Relaxed crystal structures

CuIn5Se4S4 (P-42m), relaxed in r2SCAN:
{"group": "P-42m", "cell": {"a": 5.711, "c": 11.343}, "sites": [["Cu", "1a", 0, 0, 0], ["In", "1b", 0.5, 0.5, 0.5], ["In", "4m", 0, 0.5, 0.2264], ["Se", "4n", 0.2275, 0.2275, 0.3771], ["S", "4n", 0.2468, 0.2468, 0.8965]]}

CuIn5Se4S4 (F-43m), relaxed in r2SCAN:
{"group": "F-43m", "cell": {"a": 10.99}, "sites": [["Cu", "4a", 0, 0, 0], ["In", "4c", 0.25, 0.25, 0.25], ["In", "16e", 0.6283, 0.6283, 0.6283], ["S", "16e", 0.3837, 0.3837, 0.3837], ["Se", "16e", 0.8741, 0.8741, 0.8741]]}

AgIn5S8 (Pmma), relaxed in r2SCAN:
{"group": "Pmma", "cell": {"a": 7.686, "b": 7.704, "c": 10.911}, "sites": [["Ag", "2e", 0.25, 0, 0.1208], ["In", "2f", 0.25, 0.5, 0.3722], ["In", "2c", 0, 0, 0.5], ["In", "2b", 0, 0.5, 0], ["In", "4k", 0.25, 0.239, 0.7546], ["S", "4i", 0.5153, 0, 0.2652], ["S", "4k", 0.25, 0.2708, 0.9883], ["S", "4j", 0.5171, 0.5, 0.2459], ["S", "4k", 0.25, 0.2387, 0.5072]]}

AgInSe2 (P-4m2), relaxed in r2SCAN:
{"group": "P-4m2", "cell": {"a": 4.212, "c": 6.314}, "sites": [["Ag", "1a", 0, 0, 0], ["In", "1c", 0.5, 0.5, 0.5], ["Se", "2g", 0, 0.5, 0.746]]}
